Relaxed structures: ZnSb2

Films of ZnSb2 with (001) faces were cut to different thicknesses. Each has the bulk's composition, and bare surfaces. The in-plane lattice was held at the bulk's, and all atoms relaxed.

The (001) surface of ZnSb2 (P21/c), 4.3 Å film, relaxed in HSE06:
12
Lattice="10.1791 0 0 0 8.5341 0 0 0 16.3664" pbc="T T F"
Sb 2.456 4.23 6.115
Sb 0.912 6.578 6.276
Zn 4.489 4.95 7.541
Sb 2.5 8.516 7.461
Zn 1.531 2.626 7.916
Sb 6.416 3.168 8.007
Sb 4.741 7.435 8.359
Zn 9.626 6.893 8.451
Zn 6.668 0.683 8.825
Sb 8.657 4.249 8.906
Sb 0.066 2.311 10.091
Sb 8.702 8.497 10.251

The (001) surface of ZnSb2 (P21/c), 4.3 Å film, relaxed in PBEsol:
12
Lattice="10.0516 0 0 0 8.4452 0 0 0 16.3664" pbc="T T F"
Sb 2.466 4.169 6.161
Sb 0.872 6.482 6.271
Sb 2.409 8.44 7.509
Zn 4.453 4.935 7.6
Zn 1.527 2.587 7.937
Sb 6.367 3.143 7.872
Zn 9.49 6.81 8.429
Sb 4.65 7.365 8.495
Zn 6.564 0.712 8.766
Sb 8.609 4.217 8.857
Sb 0.094 2.259 10.095
Sb 8.551 8.392 10.206

The (001) surface of ZnSb2 (P21/c), 4.3 Å film, relaxed in r2SCAN:
12
Lattice="10.1403 0 0 0 8.4993 0 0 0 16.3664" pbc="T T F"
Sb 2.444 4.224 6.137
Sb 0.882 6.572 6.301
Sb 2.502 0.002 7.483
Zn 4.468 4.922 7.559
Zn 1.563 2.592 7.911
Sb 6.365 3.134 7.984
Sb 4.75 7.384 8.383
Zn 9.552 6.842 8.456
Zn 6.647 0.672 8.807
Sb 8.613 4.252 8.884
Sb 0.092 2.323 10.065
Sb 8.671 8.474 10.229

The (001) surface of ZnSb2 (P21/c), 12.9 Å film, relaxed in HSE06:
36
Lattice="10.1791 0 0 0 8.5341 0 0 0 24.9567" pbc="T T F"
Sb 2.838 8.26 6.315
Sb 0.98 6.168 6.915
Zn 1.909 1.868 7.438
Sb 7.202 3.732 7.619
Sb 2.935 4.342 7.663
Zn 5.299 5.38 8.175
Sb 4.711 7.985 8.396
Zn 6.509 1.403 8.523
Zn 10.086 6.448 9.31
Sb 0.178 1.985 9.394
Sb 8.467 0.007 9.9
Sb 8.756 4.198 9.895
Sb 3.287 4.262 10.668
Sb 3.681 8.464 10.997
Zn 2.003 1.975 11.246
Sb 1.71 6.489 11.221
Zn 7.641 3.362 12.167
Sb 5.498 4.945 12.43
Sb 7.616 0.678 12.527
Zn 5.473 7.629 12.79
Sb 1.225 2.222 13.735
Zn 0.932 6.242 13.71
Sb 9.433 4.197 13.959
Sb 9.827 8.529 14.288
Sb 4.647 4.274 15.056
Sb 4.358 8.465 15.061
Zn 3.028 2.181 15.647
Sb 2.758 6.252 15.562
Zn 6.605 5.67 16.434
Sb 8.403 3.718 16.56
Zn 7.816 1.113 16.782
Sb 0 0.075 17.294
Sb 5.912 7.999 17.338
Zn 1.026 6.135 17.519
Sb 1.955 1.901 18.042
Sb 0.097 3.993 18.641

The (001) surface of ZnSb2 (P21/c), 12.9 Å film, relaxed in PBEsol:
36
Lattice="10.0516 0 0 0 8.4452 0 0 0 24.9567" pbc="T T F"
Sb 2.749 8.146 6.349
Sb 0.831 6.115 6.935
Zn 1.881 1.841 7.458
Sb 2.824 4.293 7.558
Sb 6.98 3.727 7.758
Sb 4.631 7.875 8.437
Zn 5.072 5.272 8.491
Zn 6.383 1.383 8.619
Sb 0.176 1.938 9.396
Zn 9.939 6.375 9.363
Sb 8.315 8.413 9.908
Sb 8.647 4.159 9.968
Sb 3.286 4.232 10.627
Sb 3.651 8.444 11.039
Zn 1.975 1.997 11.246
Sb 1.681 6.452 11.237
Zn 7.543 3.308 12.187
Sb 5.47 4.901 12.428
Sb 7.48 0.679 12.529
Zn 5.407 7.53 12.769
Sb 1.218 2.23 13.72
Zn 0.924 6.219 13.71
Sb 9.299 4.221 13.917
Sb 9.664 0.009 14.33
Sb 4.635 4.191 15.048
Sb 4.303 8.382 14.989
Zn 3.011 2.152 15.594
Sb 2.722 6.161 15.56
Zn 6.567 5.606 16.338
Zn 7.878 1.049 16.465
Sb 8.319 3.653 16.519
Sb 5.97 7.95 17.199
Sb 0.074 0.07 17.398
Zn 1.017 6.064 17.499
Sb 2.067 1.892 18.022
Sb 0.149 3.924 18.608

The (001) surface of ZnSb2 (P21/c), 12.9 Å film, relaxed in r2SCAN:
36
Lattice="10.1403 0 0 0 8.4993 0 0 0 24.9567" pbc="T T F"
Sb 2.757 8.262 6.319
Sb 0.847 6.204 6.892
Zn 1.811 1.892 7.415
Sb 2.792 4.333 7.431
Sb 6.985 3.718 7.713
Zn 5.04 5.262 8.411
Sb 4.648 7.906 8.397
Zn 6.43 1.346 8.554
Sb 0.179 1.98 9.419
Zn 10.026 6.374 9.363
Sb 8.421 8.475 9.839
Sb 8.669 4.176 9.912
Sb 3.383 4.269 10.634
Sb 3.651 8.471 11.004
Zn 2.03 2.039 11.244
Sb 1.711 6.449 11.228
Zn 7.625 3.357 12.197
Sb 7.547 0.68 12.456
Sb 5.517 4.93 12.5
Zn 5.439 7.607 12.76
Sb 1.213 2.199 13.728
Zn 0.894 6.288 13.713
Sb 9.413 4.221 13.952
Sb 9.681 0.019 14.323
Sb 4.395 8.426 15.044
Sb 4.643 4.226 15.118
Sb 2.745 6.229 15.538
Zn 3.038 2.124 15.594
Zn 6.635 5.596 16.403
Zn 8.024 1.012 16.546
Sb 8.416 3.656 16.56
Sb 6.079 7.968 17.243
Sb 0.132 0.083 17.525
Zn 1.113 6.142 17.542
Sb 2.077 1.955 18.064
Sb 0.167 4.012 18.638
